Relaxed structures: Os(0001) on Y2SiO5(−111) (X2 oxyorthosilicate structure)

The metal film is strained to fit the substrate, and the learned potential PET-MAD placed it. DFT then relaxed the substrate's upper half and the film's two nearest planes, with the rest of the film rigid.

The substrate's slab alone (40 O, 8 Si and 16 Y atoms), relaxed in r2SCAN+rVV10:
64
Lattice="0.0849 7.9403 0 -9.5375 0 0 0 0 30.2781" pbc="T T F"
O -7.999 5.93 5.5
O -3.49 0.671 5.676
Y -0.515 5.414 5.823
Y -7.879 0.114 6.346
O -2.186 4.026 6.317
O -5.55 6.91 6.27
Si -4.835 0.364 6.511
O -6.074 1.439 6.547
O -0.557 7.296 6.732
O -9.173 1.95 7.126
Y -6.557 5.156 7.059
Y -1.949 1.122 7.151
O -4.619 4.204 7.642
O -9.205 4.611 7.642
Si -2.986 4.218 7.715
O -4.214 0.438 8.06
Si -8.74 3.123 8.179
O -7.638 6.921 8.176
O -7.147 3.366 8.405
O -2.463 5.534 8.537
O -2.709 2.829 8.592
Y -5.153 2.339 9.008
Y -0.366 6.321 9.042
O -1.608 0.215 9.237
O -9.395 2.911 9.652
Si -7.025 7.272 9.664
O -6.86 0.904 9.85
Y -3.55 7.168 9.814
O -5.685 6.387 9.869
Y -1.734 2.018 10.497
O -8.217 6.623 10.564
O -3.86 1.212 10.728
O -5.661 3.316 10.952
O -1.206 5.734 11.052
Y -7.744 2.474 11.171
O -3.722 6.054 11.831
O -2.672 3.579 11.851
Y -5.871 5.274 11.895
O -0.093 1.591 12.038
Si -2.392 5.146 12.003
O -7.889 4.27 12.463
Y -9.061 6.084 12.635
Y -4.35 2.152 12.7
O -6.766 1.658 13.072
O -6.973 6.891 13.192
O -2.349 1.116 13.263
Si -0.756 1.361 13.501
O -1.751 5.503 13.479
O -5.292 4.05 13.63
Si -6.52 0.283 13.977
O -0.213 7.807 14.026
O -4.887 0.276 14.063
Y -7.551 3.34 14.544
O -0.335 2.525 14.566
Y -2.852 7.266 14.606
O -8.859 5.113 14.966
O -3.424 3.042 15.118
Si -4.662 4.12 15.174
Y -1.612 4.37 15.324
O -7.339 0.534 15.357
O -3.851 5.511 15.405
Y -8.892 7.015 15.839
O -6.001 3.813 16.016
O -1.408 6.503 16.165

The substrate's slab alone (40 O, 8 Si and 16 Y atoms), relaxed in r2SCAN+rVV10:
64
Lattice="0.0849 7.9403 0 -9.5375 0 0 0 0 30.2781" pbc="T T F"
O -7.999 5.93 5.5
O -3.49 0.671 5.676
Y -0.515 5.414 5.823
Y -7.879 0.114 6.346
O -2.186 4.026 6.317
O -5.55 6.91 6.27
Si -4.835 0.364 6.511
O -6.074 1.439 6.547
O -0.557 7.296 6.732
O -9.173 1.95 7.126
Y -6.557 5.156 7.059
Y -1.949 1.122 7.151
O -4.619 4.204 7.642
O -9.205 4.611 7.642
Si -2.986 4.218 7.715
O -4.214 0.438 8.06
Si -8.74 3.123 8.179
O -7.638 6.921 8.176
O -7.147 3.366 8.405
O -2.463 5.534 8.537
O -2.709 2.829 8.592
Y -5.153 2.339 9.008
Y -0.366 6.321 9.042
O -1.608 0.215 9.237
O -9.395 2.911 9.652
Si -7.025 7.272 9.664
O -6.86 0.904 9.85
Y -3.55 7.168 9.814
O -5.685 6.387 9.869
Y -1.734 2.018 10.497
O -8.217 6.623 10.564
O -3.86 1.212 10.728
O -5.663 3.31 10.955
O -1.204 5.733 11.053
Y -7.746 2.47 11.176
O -3.724 6.05 11.825
O -2.669 3.578 11.857
Y -5.872 5.274 11.891
O -0.096 1.584 12.039
Si -2.392 5.146 12.003
O -7.893 4.273 12.459
Y -9.061 6.092 12.638
Y -4.352 2.152 12.701
O -6.778 1.659 13.092
O -6.968 6.894 13.172
O -2.35 1.119 13.27
Si -0.756 1.363 13.505
O -1.756 5.51 13.479
O -5.298 4.053 13.631
Si -6.519 0.275 13.98
O -0.213 7.811 14.038
O -4.886 0.275 14.058
Y -7.553 3.36 14.539
O -0.334 2.531 14.566
Y -2.853 7.269 14.61
O -8.865 5.122 14.959
O -3.432 3.04 15.121
Si -4.666 4.121 15.174
Y -1.622 4.372 15.322
O -7.326 0.487 15.371
O -3.85 5.508 15.404
Y -8.901 7.012 15.854
O -6.008 3.819 16.015
O -1.418 6.498 16.172

The strained film alone (48 Os atoms), relaxed in r2SCAN+rVV10:
48
Lattice="0.0849 7.9403 0 -9.5375 0 0 0 0 30.2781" pbc="T T F"
Os -8.116 0.343 18.447
Os -3.347 0.343 18.447
Os -5.717 1.666 18.447
Os -0.949 1.666 18.447
Os -8.088 2.99 18.447
Os -3.319 2.99 18.447
Os -5.689 4.313 18.447
Os -0.92 4.313 18.447
Os -8.059 5.636 18.447
Os -3.291 5.636 18.447
Os -5.661 6.96 18.447
Os -0.892 6.96 18.447
Os -4.927 0.339 20.555
Os -0.158 0.339 20.555
Os -7.297 1.663 20.555
Os -2.528 1.663 20.555
Os -4.898 2.986 20.555
Os -0.13 2.986 20.555
Os -7.269 4.309 20.555
Os -2.5 4.309 20.555
Os -4.87 5.633 20.555
Os -0.101 5.633 20.555
Os -7.24 6.956 20.555
Os -2.472 6.956 20.555
Os -8.12 0.346 22.712
Os -3.351 0.346 22.712
Os -5.721 1.67 22.712
Os -0.952 1.67 22.712
Os -8.091 2.993 22.712
Os -3.323 2.993 22.712
Os -5.693 4.317 22.712
Os -0.924 4.317 22.712
Os -8.063 5.64 22.712
Os -3.294 5.64 22.712
Os -5.665 6.963 22.712
Os -0.896 6.963 22.712
Os -4.941 0.346 24.868
Os -0.172 0.346 24.868
Os -7.311 1.67 24.868
Os -2.542 1.67 24.868
Os -4.912 2.993 24.868
Os -0.144 2.993 24.868
Os -7.283 4.317 24.868
Os -2.514 4.317 24.868
Os -4.884 5.64 24.868
Os -0.115 5.64 24.868
Os -7.254 6.963 24.868
Os -2.485 6.963 24.868
